Relaxed point defects in HfGe (Pnma)

Each is one defect in a periodic cell, named by the atoms that it adds and removes. Nearby atoms may have rearranged, and its site needn't be the most stable one. Unless it was free, the lattice is the bulk crystal's, which may come from another functional.

One interstitial Be atom (BeGe32Hf32), relaxed in r2SCAN with the lattice free:
65
Lattice="-0.02 0 -10.6391 -6.9547 -7.9134 5.3064 -6.9547 7.9135 5.3064" pbc="T T T"
Hf -2.278 0.994 -8.689
Ge -3.149 -2.94 -6.127
Ge -3.178 1.017 -6.14
Hf -1.265 -0.955 -6.024
Hf -5.746 -2.963 -4.589
Hf -5.765 1.018 -4.585
Hf -5.765 4.928 -4.585
Ge -3.899 -0.911 -4.499
Ge -3.84 2.973 -4.458
Ge -7.34 -4.94 -3.498
Ge -7.324 -0.98 -3.5
Ge -7.324 6.927 -3.5
Hf -9.233 -2.961 -3.383
Hf -9.219 0.987 -3.384
Hf -2.254 1.001 -3.364
Ge -7.318 2.973 -3.417
Hf -9.219 4.96 -3.384
Hf -4.838 -4.94 -1.917
Hf -4.738 -0.971 -1.925
Hf -4.75 2.973 -1.918
Ge -6.658 -6.941 -1.831
Ge -6.658 -2.939 -1.831
Ge -6.655 0.99 -1.797
Ge -6.655 4.957 -1.797
Ge -10.132 -2.983 -0.834
Ge -3.143 -2.973 -0.847
Ge -10.104 0.973 -0.82
Ge -3.167 1.009 -0.816
Hf -8.197 -4.94 -0.719
Hf -8.22 -1.011 -0.718
Hf -1.251 -0.969 -0.717
Hf -8.227 2.973 -0.681
Hf -5.696 -2.999 0.706
Hf -12.701 0.996 0.718
Hf -5.748 0.989 0.748
Hf -5.748 4.957 0.748
Ge -10.854 -1.056 0.808
Ge -3.816 -0.988 0.822
Ge -10.764 2.973 0.868
Ge -3.851 2.973 0.861
Ge -7.296 -4.94 1.83
Ge -7.219 -1.083 1.811
Ge -7.219 7.03 1.811
Hf -9.209 -2.968 1.942
Hf -9.175 0.702 1.907
Ge -7.362 2.973 1.868
Hf -9.175 5.244 1.907
Be -9.436 2.973 2.612
Hf -4.691 -4.94 3.408
Hf -11.693 -0.996 3.381
Hf -4.706 -0.998 3.378
Hf -4.766 2.973 3.399
Ge -6.611 -6.896 3.506
Ge -6.611 -2.984 3.506
Ge -6.617 0.947 3.499
Ge -6.617 5 3.499
Ge -10.122 -2.976 4.49
Ge -10.097 1.006 4.46
Hf -8.209 -4.94 4.601
Hf -8.206 -0.998 4.59
Hf -8.105 2.973 4.676
Hf -12.65 1.032 6.013
Ge -10.771 -0.978 6.129
Ge -10.744 2.973 6.164
Hf -11.661 -0.969 8.685
